Relaxed structures from a DFT study of CHNC adsorbed on Ni(111)

They can include metastable forms and reference structures, such as a clean host or a free molecule. Learned potentials proposed many of the starting structures, and made any amorphous part.

A slab (C2HNNi64, net moment 37.6 μB), relaxed in rev-vdW-DF2 with the first 32 atoms held:
68
Lattice="9.8909 0 0 -4.9455 8.5658 0 0 0 22.5" pbc="T T F"
Ni 0 0 6
Ni 2.473 0 6
Ni 4.946 0 6
Ni 7.418 0 6
Ni -1.236 2.141 6
Ni 1.236 2.141 6
Ni 3.709 2.141 6
Ni 6.182 2.141 6
Ni -2.473 4.283 6
Ni 0 4.283 6
Ni 2.473 4.283 6
Ni 4.946 4.283 6
Ni -3.709 6.424 6
Ni -1.236 6.424 6
Ni 1.236 6.424 6
Ni 3.709 6.424 6
Ni 0 1.428 8.019
Ni 2.473 1.428 8.019
Ni 4.946 1.428 8.019
Ni 7.418 1.428 8.019
Ni -1.236 3.569 8.019
Ni 1.236 3.569 8.019
Ni 3.709 3.569 8.019
Ni 6.182 3.569 8.019
Ni -2.473 5.71 8.019
Ni 0 5.71 8.019
Ni 2.473 5.71 8.019
Ni 4.946 5.71 8.019
Ni -3.709 7.852 8.019
Ni -1.236 7.852 8.019
Ni 1.236 7.852 8.019
Ni 3.709 7.852 8.019
Ni 1.242 0.702 10.025
Ni 3.72 0.709 10.027
Ni 8.649 0.71 10.023
Ni 0.004 2.847 10.032
Ni 2.479 2.842 10.02
Ni 4.955 2.857 10.045
Ni 7.418 2.852 10.029
Ni -1.235 4.997 10.028
Ni 1.242 4.996 10.027
Ni 3.714 4.987 10.025
Ni 6.176 4.993 10.04
Ni -2.483 7.131 10.046
Ni -0.004 7.139 10.027
Ni 2.476 7.138 10.036
Ni 4.953 7.138 10.033
Ni 6.204 0.7 10.064
Ni 4.951 0.001 12.033
Ni 0.018 0.075 12.042
Ni 1.252 2.142 12.026
Ni 3.719 2.137 12.028
Ni 6.183 2.144 12.034
Ni -1.238 2.18 12.027
Ni 2.436 4.221 12.012
Ni -2.446 4.271 12.022
Ni -0.001 4.282 12.029
Ni 3.631 6.309 12.018
Ni -1.24 6.425 12.035
Ni 1.185 6.412 12.015
Ni -2.464 8.563 12.019
Ni 4.954 4.286 12.12
Ni -3.68 6.395 12.12
Ni 7.43 0.009 12.188
C 3.812 7.836 13.249
C 5.052 5.862 13.543
N 4.175 6.841 14.009
H 5.289 5.117 14.323

A slab (C2HNNi64, net moment 37.7 μB), relaxed in rev-vdW-DF2 with the first 32 atoms held:
68
Lattice="9.8909 0 0 -4.9455 8.5658 0 0 0 22.5" pbc="T T F"
Ni 0 0 6
Ni 2.473 0 6
Ni 4.946 0 6
Ni 7.418 0 6
Ni -1.236 2.141 6
Ni 1.236 2.141 6
Ni 3.709 2.141 6
Ni 6.182 2.141 6
Ni -2.473 4.283 6
Ni 0 4.283 6
Ni 2.473 4.283 6
Ni 4.946 4.283 6
Ni -3.709 6.424 6
Ni -1.236 6.424 6
Ni 1.236 6.424 6
Ni 3.709 6.424 6
Ni 0 1.428 8.019
Ni 2.473 1.428 8.019
Ni 4.946 1.428 8.019
Ni 7.418 1.428 8.019
Ni -1.236 3.569 8.019
Ni 1.236 3.569 8.019
Ni 3.709 3.569 8.019
Ni 6.182 3.569 8.019
Ni -2.473 5.71 8.019
Ni 0 5.71 8.019
Ni 2.473 5.71 8.019
Ni 4.946 5.71 8.019
Ni -3.709 7.852 8.019
Ni -1.236 7.852 8.019
Ni 1.236 7.852 8.019
Ni 3.709 7.852 8.019
Ni 1.236 0.716 10.019
Ni 3.703 0.716 10.017
Ni 6.183 0.708 10.019
Ni 8.661 0.717 10.011
Ni 7.414 2.845 10.05
Ni -0.002 2.857 10.024
Ni 2.477 2.859 10.023
Ni -1.234 4.999 10.046
Ni 1.241 5.001 10.033
Ni 3.717 4.99 10.031
Ni 6.188 4.991 10.031
Ni -2.46 7.13 10.045
Ni 0.004 7.128 10.025
Ni 4.948 7.136 10.032
Ni 4.967 2.84 10.057
Ni 2.472 7.133 10.053
Ni 2.411 0.007 12.015
Ni 4.824 0.009 12.014
Ni 1.241 2.143 12.022
Ni -1.198 2.153 12.025
Ni 3.677 2.174 12.016
Ni -2.465 4.282 12.033
Ni 0.014 4.26 12.019
Ni 2.48 4.289 12.03
Ni 4.962 4.275 12.036
Ni -3.695 6.41 12.035
Ni 3.736 6.404 12.03
Ni -4.931 8.557 12.023
Ni 2.548 8.555 12.04
Ni -1.219 6.421 12.124
Ni 1.237 6.39 12.128
Ni 6.201 2.128 12.184
C 6.23 0.619 13.246
C 0.211 7.124 13.559
N 0.61 8.376 14.019
H -0.316 6.55 14.339

A slab (C2HNNi64, net moment 37.8 μB), relaxed in rev-vdW-DF2 with the first 32 atoms held:
68
Lattice="9.8909 0 0 -4.9455 8.5658 0 0 0 22.5" pbc="T T F"
Ni 0 0 6
Ni 2.473 0 6
Ni 4.946 0 6
Ni 7.418 0 6
Ni -1.236 2.141 6
Ni 1.236 2.141 6
Ni 3.709 2.141 6
Ni 6.182 2.141 6
Ni -2.473 4.283 6
Ni 0 4.283 6
Ni 2.473 4.283 6
Ni 4.946 4.283 6
Ni -3.709 6.424 6
Ni -1.236 6.424 6
Ni 1.236 6.424 6
Ni 3.709 6.424 6
Ni 0 1.428 8.019
Ni 2.473 1.428 8.019
Ni 4.946 1.428 8.019
Ni 7.418 1.428 8.019
Ni -1.236 3.569 8.019
Ni 1.236 3.569 8.019
Ni 3.709 3.569 8.019
Ni 6.182 3.569 8.019
Ni -2.473 5.71 8.019
Ni 0 5.71 8.019
Ni 2.473 5.71 8.019
Ni 4.946 5.71 8.019
Ni -3.709 7.852 8.019
Ni -1.236 7.852 8.019
Ni 1.236 7.852 8.019
Ni 3.709 7.852 8.019
Ni 1.246 0.708 10.032
Ni 3.707 0.717 10.025
Ni 6.196 0.717 10.017
Ni 8.666 0.708 10.024
Ni 4.943 2.847 10.044
Ni 0.013 2.857 10.023
Ni 2.483 2.853 10.046
Ni 7.431 2.856 10.019
Ni -1.225 4.99 10.011
Ni 1.241 5.006 10.05
Ni 3.712 4.993 10.031
Ni 6.19 4.996 10.033
Ni 0.005 7.14 10.019
Ni 4.948 7.135 10.032
Ni -2.464 7.143 10.053
Ni 2.46 7.126 10.056
Ni 7.477 0.008 12.017
Ni 5.028 0.101 12.011
Ni -1.224 2.136 12.022
Ni 1.222 2.141 12.019
Ni 6.232 2.19 12.015
Ni 0.007 4.243 12.023
Ni 2.484 4.278 12.033
Ni 4.942 4.277 12.035
Ni 7.42 4.274 12.023
Ni -1.264 6.365 12.041
Ni 3.709 6.412 12.035
Ni 6.167 6.414 12.029
Ni -4.931 8.558 12.031
Ni 2.456 0.018 12.127
Ni 3.713 2.127 12.124
Ni 1.232 6.416 12.187
C -0.093 7.15 13.246
C 3.606 0.544 13.557
N -0.462 8.134 14.023
H 3.364 1.286 14.337

A slab (C2HNNi64, net moment 37.5 μB), relaxed in rev-vdW-DF2 with the first 32 atoms held:
68
Lattice="9.8909 0 0 -4.9455 8.5658 0 0 0 22.5" pbc="T T F"
Ni 0 0 6
Ni 2.473 0 6
Ni 4.946 0 6
Ni 7.418 0 6
Ni -1.236 2.141 6
Ni 1.236 2.141 6
Ni 3.709 2.141 6
Ni 6.182 2.141 6
Ni -2.473 4.283 6
Ni 0 4.283 6
Ni 2.473 4.283 6
Ni 4.946 4.283 6
Ni -3.709 6.424 6
Ni -1.236 6.424 6
Ni 1.236 6.424 6
Ni 3.709 6.424 6
Ni 0 1.428 8.019
Ni 2.473 1.428 8.019
Ni 4.946 1.428 8.019
Ni 7.418 1.428 8.019
Ni -1.236 3.569 8.019
Ni 1.236 3.569 8.019
Ni 3.709 3.569 8.019
Ni 6.182 3.569 8.019
Ni -2.473 5.71 8.019
Ni 0 5.71 8.019
Ni 2.473 5.71 8.019
Ni 4.946 5.71 8.019
Ni -3.709 7.852 8.019
Ni -1.236 7.852 8.019
Ni 1.236 7.852 8.019
Ni 3.709 7.852 8.019
Ni 3.717 0.707 10.031
Ni 6.187 0.708 10.032
Ni 8.659 0.708 10.033
Ni 0.018 2.846 10.043
Ni 2.469 2.845 10.041
Ni 4.945 2.852 10.033
Ni 7.431 2.853 10.033
Ni -1.239 5.004 10.01
Ni 1.241 4.995 10.005
Ni 3.721 5.001 10.012
Ni 6.187 5.001 10.024
Ni -2.467 7.145 10.028
Ni 4.949 7.145 10.029
Ni 1.242 0.73 10.057
Ni 0.017 7.126 10.054
Ni 2.466 7.124 10.055
Ni 3.736 2.123 12.034
Ni 6.191 2.132 12.03
Ni 8.647 2.124 12.032
Ni -0.052 4.28 12.006
Ni 2.539 4.28 12.006
Ni 4.976 4.277 12.021
Ni 7.406 4.28 12.021
Ni -3.703 6.424 12.026
Ni -1.261 6.437 12.025
Ni 3.748 6.436 12.027
Ni -4.939 8.564 12.033
Ni -2.463 8.561 12.032
Ni 0.014 8.558 12.034
Ni 2.475 8.557 12.036
Ni 1.249 2.127 12.233
Ni 1.246 6.419 12.201
C 1.232 4.914 13.227
C 1.351 2.769 13.965
N 1.303 4.068 14.25
H 1.44 2.091 14.826
